Relaxed point defects in AlIn3O6 (Ia-3)

Each is one defect in a periodic cell, named by the atoms that it adds and removes. Nearby atoms may have rearranged, and its site needn't be the most stable one. Unless it was free, the lattice is the bulk crystal's, which may come from another functional.

In in place of one O atom (Al8In25O47, charge +4, atomic moments summing to 0.8 μB), loosely relaxed in r2SCAN+rVV10:
80
Lattice="0 0 -9.8192 0 9.8192 0 9.8192 0 0" pbc="T T T"
In 7.348 5.275 -9.816
In 4.929 2.503 -9.6
In 9.789 7.381 -9.473
O 1.025 3.38 -8.71
O 3.602 7.983 -8.736
O 8.613 1.635 -8.619
O 6.483 3.706 -8.58
O 1.591 6.092 -8.637
O 6.065 6.637 -8.62
O 8.162 8.63 -8.615
O 3.291 1.161 -8.455
O 8.564 6.101 -8.174
O 1.195 8.646 -8.166
O 6 1.201 -8.061
O 3.67 3.589 -8.003
In 4.754 9.265 -7.691
Al 2.032 2.557 -7.539
Al 7.485 2.473 -7.376
In 5.246 5.056 -7.414
Al 2.376 7.32 -7.377
In 0.267 4.998 -7.312
Al 7.426 7.346 -7.331
In 9.464 9.792 -7.335
In 4.494 2.022 -6.762
O 1.281 1.207 -6.55
O 3.683 6.133 -6.559
O 8.563 3.742 -6.519
O 6.217 8.572 -6.51
O 3.368 8.704 -6.152
O 8.204 1.209 -6.082
O 1.577 3.71 -6.123
O 6.549 6.072 -6.076
O 1.18 6.571 -6.103
O 8.679 8.167 -6.093
O 6.002 3.23 -6.023
In 9.801 2.453 -5.206
In 4.935 7.35 -5.211
In 2.455 0.279 -4.893
In 7.374 4.585 -4.855
In 2.44 5.264 -4.914
In 7.419 9.462 -4.866
In 9.817 7.352 -4.524
In 5.005 2.475 -4.149
O 6.621 1.2 -3.655
O 1.199 1.602 -3.714
O 8.642 3.276 -3.679
O 3.269 3.684 -3.736
O 8.174 6.133 -3.717
O 3.716 6.56 -3.714
O 6.115 8.173 -3.694
O 1.652 8.587 -3.743
O 3.688 1.119 -3.282
O 1.209 6.068 -3.269
O 8.626 8.639 -3.237
O 6.186 3.794 -3.132
Al 2.392 2.453 -2.457
In 4.529 4.973 -2.468
Al 2.425 7.364 -2.469
Al 7.441 2.46 -2.41
In 9.447 4.936 -2.442
Al 7.393 7.358 -2.447
In 5.287 9.746 -2.449
In 0.372 9.793 -2.448
O 8.633 1.164 -1.656
O 1.177 3.709 -1.699
O 6.125 6.074 -1.656
O 3.687 8.654 -1.641
O 6.107 1.597 -1.188
O 3.684 3.309 -1.198
O 3.229 6.128 -1.214
O 8.632 6.547 -1.191
O 1.163 8.167 -1.214
O 6.562 8.59 -1.161
O 1.665 1.222 -1.135
O 8.162 3.701 -1.14
In 4.905 7.319 -0.463
In 9.771 2.451 -0.413
In 2.335 4.622 -0.104
In 7.431 0.316 -0.049
In 2.41 9.446 -0.009
